Relaxed point defects in Hf2N2BrI (P21/m)

Each is one defect in a periodic cell, named by the atoms that it adds and removes. Nearby atoms may have rearranged, and its site needn't be the most stable one. Unless it was free, the lattice is the bulk crystal's, which may come from another functional.

C in place of one N atom (Br8CHf16I8N15, charge +1), loosely relaxed in r2SCAN+rVV10:
48
Lattice="7.2412 -8.195 -0.0689 -7.2412 -8.195 0.0689 -7.0986 0 -9.1078" pbc="T T T"
N -8.408 -13.871 -9.061
N -4.411 -5.078 -8.975
N -4.414 -13.321 -8.878
N -4.331 -9.144 -8.888
N -0.706 -9.285 -8.773
N -11.593 -9.23 -8.781
N -8.003 -5.128 -8.836
N -7.981 -9.202 -8.748
Hf -4.403 -11.292 -8.332
Hf -4.338 -7.068 -8.298
Hf -4.405 -3.072 -8.284
Hf -8.033 -11.133 -8.234
Hf -11.576 -7.161 -8.175
Hf -7.961 -7.128 -8.228
Hf -8.002 -3.116 -8.221
Hf -0.577 -7.393 -8.071
Br -6.093 -7.04 -6.251
Br -6.196 -11.274 -6.235
Br -6.171 -3.122 -6.211
Br 1.225 -7.197 -6.131
I -2.599 -11.28 -6.028
I -2.573 -3.118 -6.003
I -9.697 -7.202 -5.897
I -2.549 -7.181 -5.935
I -4.711 -13.407 -3.263
I -4.529 -9.321 -3.092
I 2.735 -9.324 -3.125
I -4.655 -5.283 -3.055
Br -0.932 -13.025 -2.973
Br -0.897 -9.069 -2.859
Br -1.009 -5 -2.914
Br -8.123 -9.171 -2.783
Hf -2.886 -13.132 -1.069
Hf 0.785 -13.431 -0.878
Hf 0.837 -5.106 -0.919
Hf -6.32 -9.243 -0.777
Hf -2.719 -9.169 -0.823
Hf 0.924 -9.176 -0.848
Hf 4.614 -9.135 -0.829
Hf -2.736 -5.108 -0.825
N 0.787 -11.357 -0.279
N -2.684 -11.232 -0.267
N 0.909 -7.156 -0.318
C 4.889 -6.903 -0.315
N 0.892 -3.073 -0.306
N -2.699 -7.156 -0.216
N -2.715 -3.059 -0.244
N -6.297 -7.213 -0.116

C in place of one N atom (Br8CHf16I8N15, charge +3), loosely relaxed in r2SCAN+rVV10:
48
Lattice="7.2412 -8.195 -0.0689 -7.2412 -8.195 0.0689 -7.0986 0 -9.1078" pbc="T T T"
N -4.418 -5.075 -8.991
N -4.378 -13.31 -8.884
N -4.345 -9.153 -8.898
N -0.733 -9.271 -8.813
N -11.592 -9.22 -8.794
N -7.975 -9.173 -8.775
N -7.999 -5.11 -8.847
Hf -4.417 -11.288 -8.272
Hf -4.469 -7.082 -8.316
Hf -4.397 -3.069 -8.27
Hf -8.002 -11.045 -8.181
Hf -11.553 -7.184 -8.155
Hf -7.978 -7.113 -8.23
Hf -7.96 -3.116 -8.197
Hf -0.538 -7.447 -8.009
Br -6.112 -6.934 -6.267
Br -6.166 -11.091 -6.193
Br -6.152 -3.013 -6.207
Br 1.217 -7.245 -6.097
I -2.582 -11.4 -6.022
I -2.589 -7.324 -5.983
I -2.56 -3.303 -6.01
I -9.695 -7.292 -5.904
I -4.693 -13.515 -3.286
I 2.741 -9.495 -3.139
I -4.554 -9.447 -3.089
I -4.604 -5.4 -3.078
Br -0.886 -12.942 -2.921
Br -0.905 -9.005 -2.879
Br -0.996 -4.918 -2.933
Br -8.179 -8.745 -2.709
Hf -2.926 -13.048 -1.143
Hf 0.829 -5.075 -0.953
Hf 0.963 -13.408 -0.905
Hf 0.913 -9.195 -0.896
Hf 4.557 -9.317 -0.843
Hf -6.308 -9.225 -0.793
Hf -2.719 -9.167 -0.848
Hf -2.707 -5.121 -0.846
N 0.891 -7.158 -0.338
N 0.892 -3.057 -0.312
N 0.79 -11.366 -0.237
N -2.658 -11.237 -0.232
N -2.699 -7.155 -0.231
C 4.865 -6.76 -0.199
N -2.718 -3.064 -0.24
N -6.303 -7.173 -0.091
N -1.431 -14.03 -0.006

C in place of one N atom (Br8CHf16I8N15, atomic moments summing to 0.8 μB), loosely relaxed in r2SCAN+rVV10:
48
Lattice="7.2412 -8.195 -0.0689 -7.2412 -8.195 0.0689 -7.0986 0 -9.1078" pbc="T T T"
N -4.392 -13.319 -8.873
N -4.382 -9.229 -8.868
N -0.767 -9.222 -8.877
N -4.388 -5.108 -8.869
N -7.99 -13.295 -8.798
N -11.633 -9.212 -8.803
N -7.997 -9.21 -8.803
N -7.997 -5.122 -8.801
Hf -4.391 -11.272 -8.295
Hf -4.402 -7.169 -8.294
Hf -0.734 -7.157 -8.319
Hf -4.397 -3.063 -8.296
Hf -7.975 -11.257 -8.237
Hf -11.636 -7.166 -8.22
Hf -7.983 -7.167 -8.234
Hf -7.989 -3.075 -8.243
Br 1.092 -7.154 -6.278
Br -6.154 -11.255 -6.217
Br -6.203 -7.169 -6.198
Br -6.169 -3.066 -6.223
I -2.552 -11.253 -6.017
I -2.543 -7.176 -6.005
I -2.556 -3.083 -6.019
I -9.778 -7.171 -5.925
I 2.67 -9.23 -3.175
I -4.574 -13.281 -3.102
I -4.554 -9.196 -3.099
I -4.54 -5.119 -3.112
Br -0.93 -13.237 -2.892
Br -0.937 -9.206 -2.877
Br -0.937 -5.139 -2.88
Br -8.16 -9.299 -2.833
Hf 0.882 -13.31 -0.872
Hf 4.522 -9.254 -0.916
Hf 0.886 -9.21 -0.863
Hf 0.88 -5.12 -0.864
Hf -2.71 -13.288 -0.811
Hf -6.365 -9.209 -0.802
Hf -2.712 -9.201 -0.813
Hf -2.715 -5.132 -0.815
C 4.524 -7.174 -0.367
N 0.899 -11.26 -0.301
N -6.341 -7.165 -0.252
N 0.89 -7.166 -0.312
N 0.891 -3.066 -0.3
N -2.713 -11.246 -0.233
N -2.716 -7.168 -0.227
N -2.716 -3.095 -0.239

C in place of one N atom (Br8CHf16I8N15, charge +2, atomic moments summing to 0.6 μB), loosely relaxed in r2SCAN+rVV10:
48
Lattice="7.2412 -8.195 -0.0689 -7.2412 -8.195 0.0689 -7.0986 0 -9.1078" pbc="T T T"
N -4.409 -5.062 -8.983
N -4.402 -13.313 -8.889
N -4.336 -9.148 -8.892
N -7.996 -5.109 -8.851
N -0.71 -9.276 -8.802
N -11.58 -9.221 -8.789
N -7.969 -9.171 -8.752
Hf -4.411 -11.29 -8.305
Hf -4.374 -7.07 -8.318
Hf -4.391 -3.066 -8.27
Hf -8.01 -11.061 -8.188
Hf -11.555 -7.168 -8.163
Hf -7.955 -7.105 -8.232
Hf -7.971 -3.112 -8.213
Hf -0.548 -7.424 -8.041
Br -6.086 -7.052 -6.266
Br -6.182 -11.291 -6.207
Br -6.159 -3.142 -6.211
Br 1.227 -7.325 -6.11
I -2.584 -11.257 -6.028
I -2.55 -7.155 -5.959
I -2.57 -3.089 -5.982
I -9.686 -7.139 -5.901
I -4.698 -13.486 -3.28
I -4.527 -9.401 -3.094
I 2.741 -9.432 -3.131
I -4.645 -5.362 -3.058
Br -0.908 -12.922 -2.947
Br -0.895 -8.998 -2.866
Br -1.004 -4.932 -2.925
Br -8.137 -8.925 -2.755
Hf -2.897 -13.08 -1.102
Hf 0.859 -13.424 -0.887
Hf 0.926 -9.176 -0.87
Hf 0.845 -5.086 -0.941
Hf -6.3 -9.234 -0.787
Hf -2.71 -9.158 -0.832
Hf 4.59 -9.235 -0.839
Hf -2.721 -5.107 -0.837
N 0.783 -11.358 -0.251
N 0.913 -7.147 -0.333
C 4.859 -6.851 -0.262
N 0.902 -3.057 -0.311
N -2.652 -11.231 -0.233
N -2.692 -7.148 -0.224
N -2.714 -3.054 -0.243
N -6.29 -7.194 -0.09
N -1.4 -14.009 -0.009
